Relaxed structures: P4132 Nb3Al2C(110) on P4mm BaTiO3(110)

1 cell of Nb3Al2C(110) on 3 of BaTiO3(110), with [001] along [1-11]; the film is strained by −1.2% and −2.7% in the plane and +1.3% along its normal. The learned potential PET-MAD placed the film on the substrate, for up to three pairs of terminations. DFT then relaxed up to 6 Å on each side of the interface, with the rest of the substrate held and the rest of the film rigid, and the same atoms of each slab alone.

The interface (24 Al, 21 Ba, 12 C, 36 Nb, 63 O and 21 Ti atoms), relaxed in r2SCAN+rVV10:
177
Lattice="4.0379 5.6231 0 -8.0758 5.6231 0 0 0 48" pbc="T T F"
O -6.103 7.019 6.663
O -2.065 7.019 6.663
O 1.973 7.019 6.663
Ba -4.04 5.618 7.684
Ba -0.002 5.618 7.684
Ba -4.04 11.241 7.684
O -4.111 2.929 7.846
O -0.074 2.929 7.846
O -4.111 8.552 7.846
Ti -1.979 2.592 7.927
Ti -6.017 8.215 7.927
Ti -1.979 8.215 7.927
O -6.12 4.353 9.17
O -2.082 4.353 9.17
O 1.956 4.353 9.17
O -2.053 1.456 9.334
O -6.091 7.079 9.334
O -2.053 7.079 9.334
Ti -5.972 5.542 10.64
Ti -1.935 5.542 10.64
Ti 2.103 5.542 10.64
O -4.129 5.612 10.638
O -0.091 5.612 10.638
O 3.947 5.612 10.638
Ba 0.016 2.79 10.683
Ba -4.022 8.413 10.683
Ba 0.016 8.413 10.683
O -2.063 4.217 12.066
O 1.974 4.217 12.066
O -6.101 7.029 12.066
O -2.063 7.029 12.066
O 1.974 7.029 12.066
O -2.063 9.841 12.066
Ti -1.951 2.812 13.471
O -0.085 2.812 13.471
Ba -8.063 5.623 13.471
Ba -4.025 5.623 13.471
Ba 0.013 5.623 13.471
Ti -5.989 8.435 13.471
O -4.123 8.435 13.471
Ti -1.951 8.435 13.471
O -0.085 8.435 13.471
O -2.063 4.217 14.877
O 1.974 4.217 14.877
O -6.101 7.029 14.877
O -2.063 7.029 14.877
O 1.974 7.029 14.877
O -2.063 9.841 14.877
Ba -4.025 2.812 16.283
Ba 0.013 2.812 16.283
Ti -5.989 5.623 16.283
O -4.123 5.623 16.283
Ti -1.951 5.623 16.283
O -0.085 5.623 16.283
Ti 2.087 5.623 16.283
O 3.953 5.623 16.283
Ba -4.025 8.435 16.283
O -2.063 4.217 17.689
O 1.974 4.217 17.689
O -6.101 7.029 17.689
O -2.063 7.029 17.689
O 1.974 7.029 17.689
O -2.063 9.841 17.689
Ti -1.951 2.812 19.095
O -0.085 2.812 19.095
Ba -8.063 5.623 19.095
Ba -4.025 5.623 19.095
Ba 0.013 5.623 19.095
Ti -5.989 8.435 19.095
O -4.123 8.435 19.095
Ti -1.951 8.435 19.095
O -0.085 8.435 19.095
O -6.091 7.022 20.55
O -2.052 7.008 20.52
O 1.99 7.034 20.548
O -2.036 4.207 20.575
O 1.991 4.224 20.563
O -2.054 9.824 20.571
Ba -4.041 2.823 21.873
Ba -0.019 2.832 21.89
Ti -6.079 5.617 21.876
Ti -2.014 5.622 21.881
Ti 2.024 5.64 21.865
Ba -4.043 8.447 21.864
O -4.088 5.596 21.972
O -0.026 5.645 21.974
O 4.003 5.641 21.956
O -2.092 7.147 23.25
O -1.996 1.472 23.397
O 2.015 4.264 23.436
O -6.051 7.049 23.36
O -2 4.319 23.515
O -2.149 9.882 23.517
Ti 1.99 2.8 24.591
Ti -1.964 8.314 24.64
Ti -2.073 2.784 24.7
Ba -4.127 5.581 24.708
O -0.047 8.464 24.73
Ba 4.006 5.643 24.796
Ba 0.032 5.678 24.769
O 0.063 2.86 24.897
O -4.214 8.592 25.127
O -2.155 6.862 25.816
O -1.887 1.725 26.249
O -6.135 7.036 26.202
Nb 0.266 2.584 27.099
Nb -4.849 8.76 27.25
Al -1.418 4.645 27.54
Al -2.824 6.849 27.455
Al -5.675 6.212 27.847
Al 1.156 4.955 27.985
C -0.304 8.464 28.216
Nb -2.313 2.08 28.253
Nb -2.244 9.239 28.618
Nb 3.788 5.637 28.852
Nb -3.581 4.592 29.135
C -0.352 2.117 29.224
Nb -0.849 6.743 29.309
C -4.319 9.128 29.29
Nb 1.735 2.761 29.701
Nb -0.894 3.963 30.163
Nb -3.616 7.279 30.176
Al 1.431 5.595 30.533
Al -5.925 5.671 30.504
C -2.244 5.638 30.59
Al -3.035 2.429 31.266
Al -1.46 8.849 31.3
Nb -0.26 1.439 31.402
Nb -4.243 9.814 31.375
Nb -3.614 5.147 32.218
Nb -0.874 6.102 32.241
Al 0.996 3.822 32.376
Al -5.501 7.419 32.377
Al -1.469 3.43 33.096
C 3.804 5.624 33.074
Al -3.035 7.824 33.096
Nb -6.29 4.899 33.487
Nb 1.785 6.356 33.483
Nb -0.234 8.44 33.885
Nb 0.418 1.658 34.358
C -4.273 4.933 34.353
C -0.23 6.325 34.354
Nb -4.921 9.594 34.358
Nb -2.252 5.629 34.815
Nb 0.404 4.443 35.232
Nb -4.911 6.811 35.239
Al -1.909 2.826 35.612
C 1.785 2.816 35.645
Al -2.597 8.428 35.616
Al -7.079 5.236 36.338
Al 2.572 6.018 36.336
Nb -4.266 4.257 36.476
Nb -0.238 6.996 36.474
Nb 0.402 2.363 37.31
Nb -4.906 8.888 37.312
Al -1.454 4.617 37.428
Al -3.05 6.634 37.432
C -0.233 8.435 38.098
Al 1.005 5.035 38.192
Al -5.51 6.219 38.195
Nb -2.244 2.102 38.503
Nb -2.263 9.15 38.506
Nb 3.801 5.624 38.88
C -0.238 2.081 39.412
C -4.269 9.169 39.418
Nb -3.741 4.381 39.511
Nb -0.771 6.87 39.511
Nb 1.783 2.81 39.862
Nb -0.896 3.999 40.161
Nb -3.613 7.253 40.167
C -2.255 5.624 40.341
Al 1.433 5.516 40.814
Al -5.941 5.727 40.811
Nb -0.349 1.376 41.375
Al -2.96 2.451 41.366
Al -1.545 8.797 41.37
Nb -4.153 9.868 41.383

The strained slab of P4132 Nb3Al2C(110) alone (24 Al, 12 C and 36 Nb atoms), relaxed in r2SCAN+rVV10:
72
Lattice="4.0379 5.6231 0 -8.0758 5.6231 0 0 0 28" pbc="T T F"
Nb 0.415 2.421 6.985
Al -1.473 4.527 6.965
Al -3.076 6.699 6.965
Nb -4.964 8.804 6.985
Al 1.079 5.051 7.527
Al -5.628 6.175 7.528
C -0.256 8.425 7.907
Nb -2.264 2.1 8.158
Nb -2.286 9.125 8.158
Nb 3.782 5.613 8.408
C -0.217 2.106 8.942
Nb -3.634 4.539 8.855
Nb -0.915 6.687 8.855
C -4.334 9.12 8.942
Nb 1.763 2.801 9.454
Nb -0.931 3.973 9.812
Nb -3.619 7.253 9.811
Al -5.953 5.633 10.148
Al 1.403 5.593 10.148
C -2.275 5.613 10.219
Al -3.065 2.404 10.916
Al -1.485 8.823 10.916
Nb -0.284 1.421 11.031
Nb -4.266 9.803 11.03
Nb -3.642 5.127 11.87
Nb -0.908 6.099 11.871
Al 0.973 3.821 12.032
Al -5.523 7.404 12.033
Al -1.492 3.416 12.74
C 3.781 5.611 12.718
Al -3.058 7.81 12.74
Nb -6.313 4.885 13.131
Nb 1.762 6.342 13.128
Nb -0.257 8.426 13.53
Nb 0.396 1.644 14.003
C -4.296 4.919 13.998
C -0.253 6.311 13.999
Nb -4.944 9.58 14.003
Nb -2.275 5.615 14.459
Nb 0.381 4.429 14.877
Nb -4.934 6.797 14.884
Al -1.932 2.812 15.256
C 1.762 2.802 15.289
Al -2.62 8.414 15.26
Al -7.102 5.222 15.983
Al 2.55 6.004 15.98
Nb -4.289 4.243 16.12
Nb -0.261 6.982 16.119
Nb 0.379 2.35 16.954
Nb -4.929 8.874 16.956
Al -1.477 4.603 17.072
Al -3.073 6.62 17.076
C -0.256 8.421 17.742
Al 0.982 5.021 17.836
Al -5.533 6.205 17.839
Nb -2.267 2.088 18.147
Nb -2.286 9.136 18.151
Nb 3.778 5.61 18.525
C -0.261 2.067 19.056
C -4.292 9.155 19.062
Nb -3.764 4.367 19.156
Nb -0.794 6.856 19.155
Nb 1.76 2.796 19.506
Nb -0.919 3.985 19.806
Nb -3.636 7.239 19.811
C -2.278 5.611 19.985
Al 1.41 5.502 20.458
Al -5.964 5.713 20.456
Nb -0.372 1.363 21.019
Al -2.983 2.437 21.01
Al -1.568 8.783 21.014
Nb -4.176 9.854 21.027

The interface (24 Al, 21 Ba, 12 C, 36 Nb, 63 O and 21 Ti atoms), relaxed in r2SCAN+rVV10:
177
Lattice="4.0379 5.6231 0 -8.0758 5.6231 0 0 0 48" pbc="T T F"
O -6.103 7.019 6.578
O -2.065 7.019 6.578
O 1.973 7.019 6.578
Ba -4.04 5.618 7.599
Ba -0.002 5.618 7.599
Ba -4.04 11.241 7.599
Ti -1.979 2.592 7.842
O -4.111 2.929 7.761
O -0.074 2.929 7.761
Ti -6.017 8.215 7.842
Ti -1.979 8.215 7.842
O -4.111 8.552 7.761
O -6.12 4.353 9.085
O -2.082 4.353 9.085
O 1.956 4.353 9.085
O -2.053 1.456 9.249
O -6.091 7.079 9.249
O -2.053 7.079 9.249
Ba 0.016 2.79 10.598
Ti -5.972 5.542 10.555
Ti -1.935 5.542 10.555
Ti 2.103 5.542 10.555
O -4.129 5.612 10.553
O -0.091 5.612 10.553
O 3.947 5.612 10.553
Ba -4.022 8.413 10.598
Ba 0.016 8.413 10.598
O -2.063 4.217 11.981
O 1.974 4.217 11.981
O -6.101 7.029 11.981
O -2.063 7.029 11.981
O 1.974 7.029 11.981
O -2.063 9.841 11.981
Ti -1.951 2.812 13.386
O -0.085 2.812 13.386
Ba -8.063 5.623 13.386
Ba -4.025 5.623 13.386
Ba 0.013 5.623 13.386
Ti -5.989 8.435 13.386
O -4.123 8.435 13.386
Ti -1.951 8.435 13.386
O -0.085 8.435 13.386
O -2.063 4.217 14.792
O 1.974 4.217 14.792
O -6.101 7.029 14.792
O -2.063 7.029 14.792
O 1.974 7.029 14.792
O -2.063 9.841 14.792
Ba -4.025 2.812 16.198
Ba 0.013 2.812 16.198
Ti -5.989 5.623 16.198
O -4.123 5.623 16.198
Ti -1.951 5.623 16.198
O -0.085 5.623 16.198
Ti 2.087 5.623 16.198
O 3.953 5.623 16.198
Ba -4.025 8.435 16.198
O -2.063 4.217 17.604
O 1.974 4.217 17.604
O -6.101 7.029 17.604
O -2.063 7.029 17.604
O 1.974 7.029 17.604
O -2.063 9.841 17.604
Ti -1.951 2.812 19.01
O -0.085 2.812 19.01
Ba -8.063 5.623 19.01
Ba -4.025 5.623 19.01
Ba 0.013 5.623 19.01
Ti -5.989 8.435 19.01
O -4.123 8.435 19.01
Ti -1.951 8.435 19.01
O -0.085 8.435 19.01
O -2.041 7.022 20.447
O 1.983 7.01 20.446
O -2.047 4.209 20.477
O 1.98 4.195 20.48
O -6.09 7.018 20.453
O -2.036 9.834 20.464
Ba -4.048 2.821 21.821
Ba 0.004 2.826 21.802
Ti -6.029 5.592 21.775
Ti -1.991 5.647 21.78
Ti 2.011 5.632 21.807
Ba -4.065 8.444 21.792
O -4.068 5.644 21.859
O -0.047 5.614 21.865
O 3.995 5.606 21.856
O 1.983 7.036 23.224
O -1.991 7.078 23.246
O -6.003 4.264 23.326
O -6.111 7.092 23.288
O -2.033 4.235 23.387
O 1.937 4.256 23.44
Ba -8.036 5.656 24.51
O -4.047 8.533 24.528
Ti -2.02 2.764 24.56
Ba -4.04 5.655 24.594
Ti -6.071 8.339 24.638
Ti -2.204 8.392 24.611
Ba -0.078 5.654 24.716
O -0.041 2.845 24.98
O -4.019 2.872 24.991
O 2.138 6.8 25.888
O -2.146 7.037 25.961
O -5.677 7.138 26.057
Al -3.94 3.172 26.818
Nb -1.183 2.732 27.21
Al -2.476 10.042 27.208
Nb 2.352 5.589 27.47
Nb -2.112 7.332 27.939
Nb -5.06 6.689 27.953
Al 1.327 3.191 28.325
Al -0.244 5.187 28.311
Al -2.792 4.729 28.718
C -1.405 1.395 28.869
Al -4.235 9.163 28.891
Nb -7.472 6.223 29.31
Nb 0.533 7.668 29.283
Nb -5.471 4.139 29.695
C -5.465 6.267 30.125
C -1.477 7.654 30.122
Nb -0.813 2.993 30.192
Nb 1.932 5.337 30.251
Nb -3.478 6.957 30.587
Nb -6.127 8.142 31.049
Nb -0.84 5.792 31.053
Al -3.127 4.18 31.377
Al -3.802 9.755 31.423
C 0.557 4.162 31.476
Al -0.213 0.953 32.147
Al 1.348 7.376 32.154
Nb -5.501 5.586 32.272
Nb -1.438 8.34 32.275
Nb -0.807 3.681 33.117
Nb 1.941 4.63 33.119
Al -2.679 5.953 33.262
Al -4.257 7.979 33.265
Al 1.352 1.958 33.98
C -5.489 4.152 33.958
Al -0.214 6.352 33.98
Nb -3.47 3.427 34.371
Nb -3.47 10.507 34.368
Nb -1.451 1.345 34.769
C -1.453 3.461 35.238
C 2.591 4.853 35.239
Nb -4.837 5.809 35.242
Nb -2.101 8.122 35.242
Nb 0.568 4.157 35.699
Nb -2.09 5.339 36.123
Nb -4.852 8.595 36.117
Al 0.916 1.352 36.486
C -3.473 6.966 36.528
Al 0.219 6.959 36.488
Al -4.269 3.764 37.22
Al -2.673 10.17 37.215
Nb -1.443 2.752 37.344
Nb 2.58 5.558 37.343
Nb -4.844 6.493 38.184
Nb -2.097 7.436 38.181
Al 1.369 3.146 38.303
Al -0.23 5.162 38.307
Al -2.699 4.777 39.024
Al -4.24 9.155 39.022
C -1.452 1.341 39.101
Nb -7.505 6.249 39.396
Nb 0.562 7.683 39.401
Nb -5.489 4.152 39.893
Nb -0.767 3.051 40.264
Nb 1.899 5.256 40.263
C -5.537 6.277 40.367
C -1.414 7.651 40.364
Nb -3.473 6.958 40.714
Nb -0.834 5.744 41.03
Nb -6.107 8.188 41.031
Al -3.057 4.08 41.448
C 0.567 4.148 41.491
Al -3.889 9.857 41.45

The strained slab of P4132 Nb3Al2C(110) alone (24 Al, 12 C and 36 Nb atoms), relaxed in r2SCAN+rVV10:
72
Lattice="4.0379 5.6231 0 -8.0758 5.6231 0 0 0 28" pbc="T T F"
Al -4.256 3.647 6.794
Al -2.65 10.153 6.795
Nb -1.301 2.649 7.024
Nb 2.47 5.527 7.024
Nb -4.862 6.5 7.822
Nb -2.044 7.3 7.822
Al 1.364 3.065 7.877
Al -0.194 5.112 7.877
Al -2.697 4.704 8.54
Al -4.208 9.097 8.541
C -1.434 1.277 8.556
Nb -7.45 6.186 8.943
Nb 0.545 7.614 8.942
Nb -5.471 4.089 9.394
C -5.455 6.2 9.85
C -1.451 7.6 9.848
Nb -0.792 2.921 9.851
Nb 1.962 5.256 9.851
Nb -3.453 6.9 10.322
Nb -0.798 5.707 10.723
Nb -6.108 8.093 10.724
Al -3.11 4.098 11.097
C 0.585 4.089 11.13
Al -3.796 9.702 11.098
Al -0.2 0.891 11.826
Al 1.37 7.286 11.826
Nb -5.483 5.528 11.963
Nb -1.421 8.271 11.962
Nb -0.789 3.615 12.798
Nb 1.958 4.564 12.8
Al -2.661 5.886 12.943
Al -4.24 7.913 12.946
C -5.471 4.086 13.639
Al -0.197 6.286 13.661
Al -6.707 7.515 13.661
Nb -3.453 10.441 14.049
Nb -3.452 3.36 14.052
Nb -1.434 1.279 14.451
C -1.435 3.394 14.919
C 2.608 4.786 14.92
Nb -4.819 5.743 14.924
Nb -2.083 8.056 14.924
Nb 0.586 4.091 15.38
Nb -2.073 5.272 15.805
Nb -4.834 8.528 15.798
Al -7.142 6.909 16.167
C -3.455 6.899 16.209
Al 0.237 6.893 16.169
Al -4.252 3.698 16.901
Al -2.656 10.103 16.896
Nb -1.426 2.686 17.025
Nb 2.597 5.491 17.024
Nb -4.827 6.427 17.866
Nb -2.079 7.37 17.863
Al 1.387 3.08 17.984
Al -0.213 5.096 17.988
Al -2.681 4.711 18.705
Al -4.223 9.089 18.704
C -1.435 1.275 18.782
Nb -7.487 6.183 19.077
Nb 0.58 7.617 19.082
Nb -5.472 4.086 19.574
Nb -0.749 2.985 19.945
Nb 1.916 5.189 19.944
C -5.519 6.211 20.049
C -1.397 7.584 20.046
Nb -3.455 6.891 20.395
Nb -0.817 5.678 20.711
Nb -6.09 8.121 20.712
Al -3.039 4.014 21.129
Al -3.871 9.791 21.131
C 0.584 4.082 21.173

The interface (24 Al, 21 Ba, 12 C, 36 Nb, 63 O and 21 Ti atoms), relaxed in r2SCAN+rVV10:
177
Lattice="4.0379 5.6231 0 -8.0758 5.6231 0 0 0 50.4" pbc="T T F"
O -6.103 7.019 7.584
O -2.065 7.019 7.584
O 1.973 7.019 7.584
Ba -4.04 5.618 8.605
Ba -0.002 5.618 8.605
Ba -4.04 11.241 8.605
Ti -1.979 2.592 8.848
O -4.111 2.929 8.767
O -0.074 2.929 8.767
Ti -6.017 8.215 8.848
Ti -1.979 8.215 8.848
O -4.111 8.552 8.767
O -6.12 4.353 10.09
O -2.082 4.353 10.09
O 1.956 4.353 10.09
O -2.053 1.456 10.254
O -6.091 7.079 10.254
O -2.053 7.079 10.254
Ba 0.016 2.79 11.604
Ti -5.972 5.542 11.56
Ti -1.935 5.542 11.56
Ti 2.103 5.542 11.56
O -4.129 5.612 11.558
O -0.091 5.612 11.558
O 3.947 5.612 11.558
Ba -4.022 8.413 11.604
Ba 0.016 8.413 11.604
O -2.063 4.217 12.986
O 1.974 4.217 12.986
O -6.101 7.029 12.986
O -2.063 7.029 12.986
O 1.974 7.029 12.986
O -2.063 9.841 12.986
Ti -1.951 2.812 14.392
O -0.085 2.812 14.392
Ba -8.063 5.623 14.392
Ba -4.025 5.623 14.392
Ba 0.013 5.623 14.392
Ti -5.989 8.435 14.392
O -4.123 8.435 14.392
Ti -1.951 8.435 14.392
O -0.085 8.435 14.392
O -2.063 4.217 15.798
O 1.974 4.217 15.798
O -6.101 7.029 15.798
O -2.063 7.029 15.798
O 1.974 7.029 15.798
O -2.063 9.841 15.798
Ba -4.025 2.812 17.203
Ba 0.013 2.812 17.203
Ti -5.989 5.623 17.203
O -4.123 5.623 17.203
Ti -1.951 5.623 17.203
O -0.085 5.623 17.203
Ti 2.087 5.623 17.203
O 3.953 5.623 17.203
Ba -4.025 8.435 17.203
O -2.063 4.217 18.609
O 1.974 4.217 18.609
O -6.101 7.029 18.609
O -2.063 7.029 18.609
O 1.974 7.029 18.609
O -2.063 9.841 18.609
Ti -1.951 2.812 20.015
O -0.085 2.812 20.015
Ba -8.063 5.623 20.015
Ba -4.025 5.623 20.015
Ba 0.013 5.623 20.015
Ti -5.989 8.435 20.015
O -4.123 8.435 20.015
Ti -1.951 8.435 20.015
O -0.085 8.435 20.015
O -2.069 7.031 21.439
O 1.98 7.019 21.442
O -2.058 4.219 21.479
O 1.997 4.222 21.493
O -6.111 7.045 21.476
O -2.055 9.86 21.481
Ba -4.037 2.831 22.791
Ba 0.01 2.84 22.822
Ti -6.006 5.622 22.798
Ti -1.965 5.614 22.809
Ti 2.089 5.626 22.807
Ba -4.019 8.462 22.804
O -0.097 5.627 22.876
O -4.136 5.664 22.87
O 3.968 5.651 22.901
O -2.095 1.491 24.165
O -2.064 7.127 24.201
O -6.096 4.322 24.356
O -2.161 4.333 24.372
O 1.951 4.375 24.408
O -6.076 7.098 24.354
Ti -2 2.685 25.502
O -0.213 2.949 25.549
Ti -1.938 8.406 25.52
Ti -5.927 8.485 25.543
O -0.08 8.488 25.643
O -4.104 8.582 25.639
Ba -4.043 5.674 25.678
Ba -7.931 5.737 25.824
Ba -0.095 5.657 25.757
O -2.219 7.035 26.844
O 2.081 6.876 26.852
O -6.384 7.77 27.218
Al 1.152 3.383 28.41
Al -5.394 4.415 28.553
Nb 1.974 6.195 28.665
C -0.087 6.742 28.729
Nb -2.114 7.405 28.722
Nb -4.084 9.595 29.351
C -0.148 0.481 29.628
C -4.054 7.461 29.647
Nb -0.688 5.064 29.733
Nb -3.466 2.797 29.754
Nb -6.123 6.734 30.04
Nb -0.725 2.291 30.603
Nb -3.452 5.6 30.56
Al 1.616 3.908 30.91
C -2.09 3.947 30.952
Al -1.744 9.584 30.991
Al 1.173 6.349 31.701
Al -1.29 7.13 31.713
Nb -4.099 8.132 31.825
Nb -4.104 11.012 31.828
Nb -3.447 3.465 32.656
Nb -0.713 4.426 32.654
Al 1.171 2.151 32.769
Al -5.327 5.754 32.781
Al -1.297 1.75 33.515
Al -2.863 6.139 33.519
C -4.104 9.568 33.469
Nb 1.955 4.675 33.904
Nb -2.082 8.84 33.907
Nb -0.064 6.759 34.305
C -4.103 3.251 34.774
C -0.06 4.643 34.775
Nb -7.487 5.6 34.779
Nb -4.751 7.912 34.778
Nb -2.082 3.948 35.235
Nb 0.574 2.762 35.652
Nb -4.741 5.129 35.659
Al -2.427 6.746 36.036
Al 2.299 6.768 36.032
C -6.121 6.758 36.065
Al 2.743 4.337 36.756
Al -2.871 9.178 36.758
Nb -0.062 5.326 36.898
Nb -0.062 8.189 36.898
Nb -7.499 6.281 37.718
Nb -4.741 7.231 37.72
Al -1.295 2.928 37.861
Al -2.868 4.962 37.864
Al 1.17 3.341 38.583
Al -5.333 4.55 38.586
C -0.065 6.755 38.576
Nb 1.95 6.03 38.962
Nb -2.078 7.484 38.965
Nb -4.101 9.567 39.344
C -0.062 0.421 39.825
Nb -3.425 2.81 39.844
Nb -0.74 5.078 39.841
C -4.106 7.466 39.829
Nb -6.121 6.754 40.26
Nb -0.699 2.29 40.727
Nb -3.468 5.595 40.729
Al 1.633 3.934 41.114
Al -1.76 9.572 41.117
C -2.081 3.944 41.162
Nb -4.182 11.008 41.849
Al 1.171 6.379 41.862
Al -1.304 7.12 41.867
Nb -4.017 8.119 41.855
Nb -3.39 3.38 42.667
Nb -0.771 4.485 42.673
Al 1.127 2.134 42.874
Al -5.289 5.755 42.873

The strained slab of P4132 Nb3Al2C(110) alone (24 Al, 12 C and 36 Nb atoms), relaxed in r2SCAN+rVV10:
72
Lattice="4.0379 5.6231 0 -8.0758 5.6231 0 0 0 28" pbc="T T F"
Al 1.114 3.371 6.836
Al -5.294 4.525 6.837
C -0.071 6.76 6.878
Nb 1.936 5.983 7.315
Nb -2.077 7.536 7.315
Nb -4.107 9.572 7.585
C -0.07 0.491 7.897
C -4.11 7.407 7.898
Nb -3.479 2.769 8.012
Nb -0.701 5.128 8.012
Nb -6.128 6.759 8.407
Nb -0.737 2.309 8.899
Nb -3.443 5.588 8.899
C -2.09 3.949 9.235
Al 1.611 3.931 9.286
Al -1.752 9.589 9.286
Al 1.157 6.363 10.006
Al -1.298 7.157 10.007
Nb -4.078 8.135 10.115
Nb -4.139 11.007 10.114
Nb -3.445 3.465 10.96
Nb -0.734 4.432 10.961
Al 1.157 2.143 11.093
Al -5.336 5.753 11.094
Al -1.304 1.752 11.822
Al -2.875 6.144 11.824
C -4.109 9.571 11.774
Nb 1.948 4.677 12.205
Nb -2.09 8.843 12.208
Nb -0.071 6.761 12.607
C -4.111 3.254 13.075
C -0.067 4.646 13.076
Nb -7.495 5.602 13.08
Nb -4.759 7.915 13.08
Nb -2.09 3.95 13.536
Nb 0.567 2.764 13.954
Nb -4.748 5.132 13.96
Al -2.434 6.749 14.337
Al 2.292 6.77 14.333
C -6.129 6.76 14.366
Al 2.735 4.339 15.057
Al -2.879 9.181 15.06
Nb -0.069 5.328 15.199
Nb -0.069 8.191 15.2
Nb -7.506 6.283 16.02
Nb -4.748 7.234 16.021
Al -1.303 2.93 16.162
Al -2.876 4.965 16.165
Al 1.162 3.344 16.884
Al -5.34 4.552 16.888
C -0.072 6.757 16.877
Nb 1.942 6.032 17.264
Nb -2.086 7.486 17.267
Nb -4.109 9.569 17.645
C -0.069 0.423 18.126
Nb -3.432 2.813 18.145
Nb -0.748 5.08 18.142
C -4.113 7.469 18.13
Nb -6.129 6.756 18.562
Nb -0.706 2.293 19.028
Nb -3.475 5.598 19.03
Al 1.626 3.936 19.416
Al -1.768 9.575 19.419
C -2.088 3.946 19.463
Al 1.164 6.381 20.164
Al -1.311 7.122 20.168
Nb -4.025 8.122 20.156
Nb -4.19 11.011 20.15
Nb -3.398 3.383 20.968
Nb -0.778 4.488 20.974
Al 1.12 2.136 21.175
Al -5.296 5.757 21.174
